Relaxed point defects in SiWMn2 (Fm-3m)

Each is one defect in a periodic cell, named by the atoms that it adds and removes. Nearby atoms may have rearranged, and its site needn't be the most stable one. Unless it was free, the lattice is the bulk crystal's, which may come from another functional.

One interstitial H atom (HMn16Si8W8), relaxed in r2SCAN with the lattice free:
33
Lattice="-5.7653 0 5.7538 0.0088 5.7496 5.7626 -0.0088 5.7496 -5.7626" pbc="T T T"
Si -0.02 5.749 -5.75
Mn -1.454 4.278 -1.447
Mn -1.454 7.22 -1.447
H -1.331 5.749 -0.848
Si -2.883 2.871 0.012
W -2.962 5.749 0.05
Si -2.883 8.628 0.012
Mn -1.438 4.317 1.447
Mn -1.438 7.181 1.447
Mn -1.434 1.44 1.455
Mn -4.334 4.313 1.457
Mn -4.334 7.185 1.457
Mn -1.434 10.058 1.455
Si -5.765 2.868 2.889
W -2.878 2.884 2.893
W -5.752 5.749 2.873
Si -2.874 5.749 2.904
Si -5.765 8.63 2.889
W -2.878 8.615 2.893
Mn -4.323 1.44 4.334
Mn -4.322 4.318 4.339
Mn -1.431 4.312 4.335
Mn -4.322 7.181 4.339
Mn -1.431 7.187 4.335
Mn -4.323 10.059 4.334
W -5.764 2.878 5.77
W -2.85 5.749 5.777
W -5.764 8.621 5.77
Si -5.616 5.749 5.861
Mn -4.301 4.3 7.225
Mn -4.301 7.198 7.225
Si -2.891 5.749 8.629
W -5.76 5.749 8.66
